Relaxed crystal structures

Cs2CuCl4 (Pnma), relaxed in r2SCAN+rVV10:
{"group": "Pnma", "cell": {"a": 9.671, "b": 7.49, "c": 12.204}, "sites": [["Cs", "4c", 0.0091, 0.25, 0.1701], ["Cs", "4c", 0.1321, 0.25, 0.606], ["Cu", "4c", 0.231, 0.25, 0.9189], ["Cl", "4c", 0.0033, 0.25, 0.8787], ["Cl", "4c", 0.3491, 0.25, 0.0771], ["Cl", "8d", 0.2066, 0.0168, 0.3572]]}

Rb3Cu2Cl7 (Ccce), relaxed in r2SCAN+rVV10:
{"group": "Ccce", "origin": 1, "cell": {"a": 24.894, "b": 7.053, "c": 7.052}, "sites": [["Rb", "4b", 0, 0, 0.5], ["Rb", "8e", 0.3203, 0, 0], ["Cu", "8e", 0.0956, 0, 0], ["Cl", "4a", 0, 0, 0], ["Cl", "8e", 0.1897, 0, 0], ["Cl", "16i", 0.0928, 0.2256, 0.2256]]}

Rb3Cu2Cl7 (Ccce), relaxed in HSE06:
{"group": "Ccce", "origin": 1, "cell": {"a": 25.057, "b": 7.36, "c": 7.366}, "sites": [["Rb", "4b", 0, 0, 0.5], ["Rb", "8e", 0.3216, 0, 0], ["Cu", "8e", 0.0963, 0, 0], ["Cl", "4a", 0, 0, 0], ["Cl", "8e", 0.1891, 0, 0], ["Cl", "16i", 0.0937, 0.2151, 0.2153]]}

CsK2Cu2Cl7 (Ccce), relaxed in r2SCAN+rVV10:
{"group": "Ccce", "origin": 1, "cell": {"a": 24.423, "b": 7.085, "c": 7.085}, "sites": [["Cs", "4b", 0, 0, 0.5], ["K", "8e", 0.3204, 0, 0], ["Cu", "8e", 0.0994, 0, 0], ["Cl", "4a", 0, 0, 0], ["Cl", "8e", 0.1947, 0, 0], ["Cl", "16i", 0.0986, 0.2244, 0.2245]]}

CsNa2Cu2Cl7 (P2/c), relaxed in r2SCAN+rVV10:
{"group": "P2/c", "cell": {"a": 12.002, "b": 7.14, "c": 7.009, "beta": 106.18}, "sites": [["Cs", "2e", 0, 0.7426, 0.25], ["Na", "4g", 0.6412, 0.1963, 0.6267], ["Cu", "4g", 0.2109, 0.2549, 0.3492], ["Cl", "2e", 0, 0.2632, 0.25], ["Cl", "4g", 0.4086, 0.2092, 0.4625], ["Cl", "4g", 0.2215, 0.4682, 0.5908], ["Cl", "4g", 0.2015, 0.0394, 0.11]]}

CsK2Cu2Cl7 (Cmce), relaxed in r2SCAN+rVV10:
{"group": "Cmce", "cell": {"a": 24.447, "b": 7.08, "c": 7.08}, "sites": [["Cs", "4b", 0.5, 0, 0], ["K", "8d", 0.3203, 0, 0], ["Cu", "8d", 0.0994, 0, 0], ["Cl", "4a", 0, 0, 0], ["Cl", "8d", 0.1947, 0, 0], ["Cl", "16g", 0.0987, 0.2247, 0.2247]]}

CsK2Cu2Cl7 (Cmcm), relaxed in r2SCAN+rVV10:
{"group": "Cmcm", "cell": {"a": 6.788, "b": 26.187, "c": 6.818}, "sites": [["Cs", "4c", 0, 0.7502, 0.25], ["K", "4c", 0, 0.5652, 0.25], ["K", "4c", 0, 0.9312, 0.25], ["Cu", "4c", 0, 0.3526, 0.25], ["Cu", "4c", 0, 0.1396, 0.25], ["Cl", "4c", 0, 0.2676, 0.25], ["Cl", "4c", 0, 0.4392, 0.25], ["Cl", "4c", 0, 0.0451, 0.25], ["Cl", "16h", 0.2377, 0.1492, 0.4856]]}
